Relaxed structures from a DFT study of an O vacancy near the interface of amorphous HfO2 on amorphous Al2O3

They can include metastable forms and reference structures, such as a clean host or a free molecule. Learned potentials proposed many of the starting structures, and made any amorphous part.

A reaction's end (Al52H2Hf40O157), relaxed in HSE06:
251
Lattice="11 0 0 0 11 0 0 0 23.3476" pbc="T T T"
Al 3.329 7.155 0.025
O 0.764 4.504 0.144
Hf 0.068 6.541 0.265
Hf 1.218 9.495 0.327
Hf 4.697 2.252 0.415
O 2.435 0.161 0.526
O 9.676 3.064 0.503
O 3.777 5.438 0.521
O 7.148 7.25 0.613
Hf 8.178 1.82 0.795
Hf 4.528 9.975 0.994
Hf 8.082 8.931 1.082
O 1.775 7.617 1.158
O 10.059 8.199 1.162
O 4.442 7.808 1.338
O 8.612 10.965 1.467
O 7.483 4.962 1.587
O 0.988 1.909 1.669
Hf 5.372 5.764 1.828
O 6.334 9.811 1.802
O 5.07 3.7 1.928
O 4.415 1.096 1.991
O 10.184 5.592 2.006
Hf 0.07 3.735 2.13
O 0.857 9.903 2.317
O 7.072 1.726 2.595
Hf 2.338 0.686 2.746
O 3.421 9.89 2.67
O 1.66 4.372 2.989
Hf 2.92 7.944 3.082
Hf 10.659 8.399 3.15
O 8.456 9.025 3.164
Hf 8.466 5.246 3.327
O 3.915 6.212 3.287
Hf 7.408 10.87 3.376
O 9.559 3.457 3.535
O 6.606 6.418 3.493
Hf 5.303 2.546 3.624
O 1.159 7.234 3.64
O 3.49 1.767 4.121
O 9.447 6.96 4.158
O 7.108 3.929 4.327
O 8.992 0.537 4.482
O 1.277 0.805 4.453
Hf 2.657 5.029 4.547
O 4.555 4.143 4.55
Hf 7.491 7.9 4.727
O 6.362 9.7 4.699
Hf 8.404 2.479 5.05
O 3.249 8.387 5.009
O 10.781 9.143 5.008
O 6.483 1.497 5.118
Hf 10.783 0.087 5.511
O 1.905 3.432 5.54
Hf 5.792 5.483 5.534
O 7.808 5.996 5.694
O 1.364 6 5.916
O 5.802 7.522 5.859
Hf 4.689 9.229 6.011
O 4.197 0.199 6.059
Hf 2.652 1.566 6.097
O 10.084 5.07 6.128
Hf 10.561 7.155 6.08
O 10.302 2.061 6.19
O 8.581 8.583 6.219
O 3.861 5.762 6.299
O 1.425 10.973 6.846
O 8.127 3.145 6.901
O 4.362 2.762 6.957
Hf 0.636 4.068 6.967
Hf 5.662 1.188 7.176
O 0.96 8.136 7.308
O 6.302 4.977 7.446
Hf 2.675 6.873 7.422
O 9.918 10.583 7.424
O 7.747 0.784 7.507
Hf 8.447 5.087 7.471
Hf 7.949 9.797 7.597
O 5.906 10.056 7.656
O 1.59 2.384 7.814
O 3.707 8.633 7.83
O 9.599 6.913 7.853
Hf 9.441 1.771 8.098
O 1.498 5.385 8.28
O 10.078 3.783 8.411
Hf 0.658 9.86 8.369
O 3.873 0.732 8.631
Hf 4.898 4.027 8.564
O 6 2.325 8.874
O 3.997 5.964 9.059
O 10.993 0.763 9.382
O 8.39 9.198 9.394
Hf 4.295 9.873 9.419
O 8.381 5.461 9.515
Hf 2.22 1.583 9.583
O 3.209 3.435 9.558
O 2.125 10.29 9.73
Hf 9.416 7.301 9.88
O 0.048 8.597 9.938
O 8.88 2.159 10.002
Hf 2.168 5.125 10.127
O 5.733 8.405 10.057
O 2.226 7.118 10.448
O 5.866 10.928 10.376
O 0.771 3.759 10.53
Hf 9.56 4.044 10.531
O 5.669 3.969 10.682
Hf 5.601 1.879 10.827
Hf 4.389 7.071 10.89
O 10.461 6.015 11.055
Hf 7.207 9.555 11.075
O 3.717 1.494 11.222
O 3.626 8.998 11.233
Hf 10.192 0.84 11.315
H 3.671 5.241 11.365
Hf 1.536 8.869 11.427
O 8.326 7.822 11.502
O 1.294 1.449 11.571
O 8.238 0.246 11.765
O 8.201 4.405 12.035
Al 6.473 4.732 12.022
O 6.068 6.459 12.023
O 10.181 2.72 12.127
O 10.981 10.117 12.126
Al 0.891 3.179 12.216
H 3.418 6.708 12.472
Al 2.747 1.217 12.716
O 6.448 2.086 12.663
Al 10.727 6.256 12.799
Al 7.41 7.289 12.979
O 1.036 7.486 12.985
O 6.803 9.073 13.012
O 0.739 4.804 13.074
Al 8.101 1.325 13.305
O 2.117 10.501 13.258
O 2.236 2.891 13.376
O 4.25 0.669 13.643
O 9.037 6.288 13.568
O 9.817 0.75 13.666
O 6.52 4.597 13.834
Al 2.609 6.816 13.844
Al 0.327 10.689 13.894
Al 8.314 4.536 13.961
Al 5.622 1.582 14.182
O 8.594 2.807 14.28
O 3.405 8.323 14.292
Al 3.558 10.107 14.337
O 7.005 0.486 14.504
O 4.306 5.929 14.57
Al 1.509 4.102 14.677
Al 6.826 9.721 14.667
O 6.717 7.301 14.762
O 0.83 1.22 14.925
Al 10.189 2.128 14.902
Al 5.349 4.655 15.137
Al 4.861 7.585 15.114
O 1.868 5.856 15.158
O 10.804 9.652 15.231
O 10.802 3.834 15.309
O 5.195 9.553 15.348
O 5.205 2.83 15.386
O 8.213 9.177 15.62
O 8.379 5.198 15.798
O 3.094 10.911 15.827
Al 8.181 7.294 15.891
O 2.371 3.238 16.017
Al 2.161 1.395 16.064
O 9.956 7.073 16.203
O 9.603 1.218 16.306
Al 10.201 5.173 16.436
Al 9.312 10.416 16.353
Al 0.027 8.452 16.51
O 4.346 7.386 16.778
O 5.824 4.881 16.897
Al 2.18 6.24 16.886
Al 4.37 10.345 17.032
Al 5.484 2.443 17.162
O 1.59 7.92 17.179
Al 7.615 4.66 17.344
O 5.29 0.778 17.377
O 7.228 2.856 17.379
O 0.651 5.498 17.403
O 7.37 7.167 17.508
Al 8.488 1.655 17.563
O 10.334 9.696 17.64
O 8.012 10.972 17.616
O 2.444 1.582 17.774
Al 2.507 3.41 17.817
O 9.533 4.349 17.922
O 3.153 5.204 17.944
Al 5.649 7.661 17.878
O 5.542 9.379 18.081
O 2.961 10.082 18.206
O 4.376 3.201 18.425
Al 4.878 5.014 18.46
Al 2.124 8.668 18.694
Al 6.91 10.249 18.733
O 1.139 3.561 18.983
O 9.126 2.037 19.133
Al 0.109 5.065 19.078
O 7.609 5.124 19.088
O 5.335 6.591 19.212
Al 10.697 10.375 19.236
Al 2.688 0.516 19.254
Al 8.031 6.949 19.286
O 9.757 6.831 19.519
O 7.685 8.842 19.517
O 0.861 0.625 19.571
Al 8.797 3.818 19.579
O 0.676 8.982 19.678
O 1.126 6.248 19.992
O 3.057 7.923 19.958
O 6.724 0.419 20.115
Al 1.005 2.3 20.204
O 2.755 1.996 20.293
O 5.361 4.436 20.285
Al 3.982 3.216 20.388
O 9.456 10.773 20.392
Al 8.277 1.273 20.537
Al 0.022 7.551 20.471
O 3.784 10.644 20.544
O 10.231 4.223 20.553
Al 2.703 6.31 20.794
O 7.828 3.025 20.858
Al 5.742 6.088 20.996
O 7.29 6.972 21.017
O 2.994 4.534 21.129
Al 3.994 8.889 21.143
Al 7.268 8.709 21.22
Al 5.293 0.295 21.251
O 5.066 2.239 21.425
O 5.68 9.364 21.516
Al 6.385 3.487 21.645
O 4.335 6.965 21.723
O 0.486 2.418 21.911
Al 9.562 10.624 22.134
O 0.087 8.081 22.18
O 8.504 1.008 22.308
Al 10.381 3.872 22.352
O 6.41 5.092 22.423
O 1.956 6.344 22.443
O 8.406 9.309 22.438
O 9.464 5.54 22.731
O 3.15 8.968 22.787
Al 2.518 4.56 22.9
O 0.104 10.948 22.868
O 5.183 0.364 23.027
O 2.832 2.795 23.232
Al 1.356 1.548 23.277
O 6.627 2.702 23.29
Al 7.799 5.723 23.334

A reaction's end (Al52Hf40O157), relaxed in HSE06:
249
Lattice="11 0 0 0 11 0 0 0 23.3476" pbc="T T T"
Al 3.314 7.17 0.013
O 0.762 4.525 0.15
Hf 0.051 6.56 0.24
Hf 1.193 9.513 0.339
Hf 4.701 2.299 0.433
O 2.412 0.182 0.527
O 9.68 3.075 0.507
O 3.764 5.462 0.521
O 7.14 7.265 0.609
Hf 8.173 1.843 0.795
Hf 4.519 9.998 0.966
O 10.059 8.233 1.149
Hf 8.071 8.948 1.073
O 1.746 7.617 1.158
O 4.423 7.829 1.329
O 8.594 10.987 1.47
O 7.466 4.983 1.582
O 1.002 1.953 1.682
O 6.321 9.83 1.788
Hf 5.348 5.816 1.856
O 4.398 1.15 1.999
O 5.059 3.756 1.958
O 10.181 5.641 2.008
Hf 0.073 3.78 2.149
O 0.871 9.871 2.345
O 7.055 1.757 2.605
O 3.423 9.934 2.632
Hf 2.353 0.729 2.754
O 1.628 4.417 3.07
Hf 2.892 7.997 3.062
Hf 10.654 8.355 3.149
O 8.443 9.032 3.158
Hf 8.429 5.265 3.319
O 3.891 6.272 3.314
Hf 7.394 10.891 3.361
O 9.54 3.488 3.526
O 6.599 6.459 3.493
Hf 5.295 2.63 3.664
O 1.17 7.208 3.701
O 3.486 1.827 4.139
O 9.418 6.963 4.183
O 7.09 3.965 4.334
O 1.27 0.852 4.449
O 8.969 0.564 4.479
O 4.516 4.231 4.614
Hf 2.614 5.146 4.611
Hf 7.465 7.928 4.733
O 6.359 9.742 4.712
O 3.237 8.527 4.943
O 10.762 9.159 4.985
O 6.457 1.56 5.149
Hf 8.389 2.508 5.051
Hf 10.771 0.111 5.49
O 1.905 3.514 5.587
Hf 5.727 5.545 5.647
O 7.75 6.039 5.753
O 5.765 7.577 5.863
Hf 4.653 9.279 6.017
O 4.179 0.259 6.088
Hf 2.63 1.625 6.103
O 10.07 5.098 6.143
O 1.34 6.054 6.055
Hf 10.532 7.188 6.09
O 10.281 2.078 6.181
O 8.569 8.607 6.226
O 3.817 5.868 6.47
O 1.406 0.023 6.835
O 8.11 3.178 6.907
O 4.35 2.815 7.011
Hf 0.641 4.133 7.029
Hf 5.649 1.239 7.196
O 0.929 8.201 7.326
O 9.899 10.624 7.411
O 7.728 0.82 7.511
O 6.274 5.004 7.529
Hf 8.431 5.112 7.487
Hf 2.569 6.951 7.637
Hf 7.927 9.833 7.591
O 5.885 10.109 7.677
O 1.597 2.43 7.84
O 3.706 8.68 7.843
O 9.591 6.935 7.859
Hf 9.425 1.798 8.085
O 10.07 3.806 8.42
O 1.495 5.364 8.425
Hf 0.64 9.937 8.376
Hf 4.892 4.026 8.648
O 3.873 0.793 8.662
O 6.002 2.35 8.939
O 10.987 0.807 9.374
O 4.119 5.876 9.363
O 8.393 9.235 9.381
Hf 4.278 9.94 9.417
O 8.379 5.481 9.53
Hf 2.207 1.647 9.617
O 3.175 3.511 9.687
O 2.123 10.35 9.725
Hf 9.43 7.327 9.871
O 0.02 8.655 9.925
O 8.868 2.177 9.993
O 5.774 8.455 10.037
O 2.297 7.278 10.061
Hf 2.174 5.212 10.291
O 5.862 10.94 10.409
Hf 9.571 4.054 10.527
O 0.777 3.782 10.556
O 5.609 3.964 10.799
Hf 5.597 1.879 10.888
Hf 4.492 7.179 10.889
O 10.508 6.029 11.008
Hf 7.245 9.596 11.077
O 3.708 1.485 11.242
O 3.634 9.018 11.235
Hf 10.182 0.851 11.302
Hf 1.522 8.893 11.396
O 8.359 7.853 11.493
O 1.278 1.448 11.584
O 8.239 0.27 11.772
O 8.226 4.425 12.038
O 6.111 6.486 12.025
O 10.158 2.704 12.114
Al 6.496 4.749 12.059
O 10.974 10.127 12.106
Al 0.863 3.173 12.229
Al 2.733 1.206 12.728
O 6.462 2.061 12.708
Al 10.73 6.268 12.767
O 1.053 7.471 12.813
Al 7.465 7.309 12.973
O 6.83 9.08 13.001
O 0.625 4.769 13.094
O 2.117 10.454 13.222
Al 8.111 1.318 13.337
O 2.232 2.904 13.357
Al 2.812 6.551 13.526
O 4.241 0.637 13.642
O 9.05 6.315 13.558
O 9.818 0.733 13.678
O 6.577 4.574 13.85
Al 0.327 10.669 13.875
Al 8.363 4.531 13.964
O 3.531 8.193 14.005
Al 5.62 1.526 14.201
O 8.625 2.8 14.293
Al 3.571 10.011 14.265
O 7.014 0.453 14.529
O 4.396 5.849 14.475
Al 1.522 4.101 14.667
O 6.745 7.304 14.74
Al 6.825 9.684 14.671
O 0.858 1.194 14.886
Al 10.217 2.113 14.909
O 1.975 5.839 15.035
Al 4.878 7.522 15.015
Al 5.393 4.592 15.133
O 10.808 9.634 15.212
O 10.83 3.806 15.336
O 5.168 9.497 15.301
O 5.229 2.781 15.401
O 8.22 9.164 15.624
O 8.419 5.19 15.796
O 3.078 10.826 15.776
Al 8.203 7.287 15.882
Al 2.187 1.351 16.031
O 2.397 3.195 15.977
O 9.975 7.069 16.2
O 9.643 1.204 16.317
Al 9.32 10.405 16.348
Al 10.245 5.178 16.426
Al 0.05 8.444 16.495
O 4.3 7.326 16.678
Al 2.288 6.259 16.773
O 5.851 4.876 16.878
Al 4.341 10.311 17
O 1.62 7.918 17.142
Al 5.515 2.392 17.172
Al 7.633 4.665 17.332
O 0.735 5.499 17.33
O 5.319 0.716 17.372
O 7.255 2.85 17.368
O 7.353 7.156 17.477
Al 8.517 1.651 17.56
O 10.351 9.691 17.628
O 8.016 10.976 17.604
O 2.488 1.555 17.739
Al 2.537 3.394 17.766
Al 5.611 7.616 17.801
O 9.601 4.387 17.939
O 3.192 5.171 17.876
O 5.514 9.33 18.015
O 2.953 10.074 18.195
O 4.408 3.168 18.411
Al 4.896 4.982 18.441
Al 2.113 8.657 18.676
Al 6.845 10.274 18.675
O 1.177 3.544 18.944
Al 0.169 5.044 19.011
O 9.138 2.055 19.129
O 7.625 5.13 19.069
Al 2.686 0.514 19.24
O 5.314 6.581 19.164
Al 10.697 10.38 19.227
Al 8.006 6.984 19.261
O 0.858 0.64 19.548
O 9.722 6.9 19.509
O 7.632 8.879 19.485
Al 8.828 3.845 19.581
O 0.681 8.992 19.671
O 3.057 7.93 19.943
O 1.119 6.26 19.952
O 6.704 0.437 20.089
Al 1.006 2.312 20.196
O 2.757 1.997 20.281
O 5.355 4.445 20.262
Al 3.978 3.222 20.381
O 9.454 10.787 20.384
Al 8.268 1.284 20.521
O 10.278 4.226 20.542
Al 0.007 7.56 20.45
O 3.785 10.654 20.528
Al 2.692 6.322 20.774
O 7.842 3.046 20.852
Al 5.727 6.102 20.97
O 7.259 7.004 20.984
O 2.988 4.546 21.116
Al 3.982 8.902 21.135
Al 5.284 0.321 21.249
Al 7.246 8.742 21.193
O 5.071 2.26 21.417
O 5.662 9.392 21.539
Al 6.391 3.502 21.631
O 4.327 6.979 21.708
O 0.496 2.424 21.911
Al 9.544 10.637 22.127
O 0.069 8.086 22.163
O 8.482 1.022 22.3
Al 10.385 3.878 22.35
O 6.408 5.112 22.392
O 1.945 6.36 22.423
O 8.385 9.323 22.425
O 9.448 5.54 22.723
O 3.126 8.981 22.779
Al 2.514 4.582 22.891
O 0.073 10.955 22.886
O 5.166 0.41 23.027
O 2.837 2.822 23.23
Al 1.361 1.58 23.288
O 6.627 2.738 23.292
Al 7.781 5.734 23.327
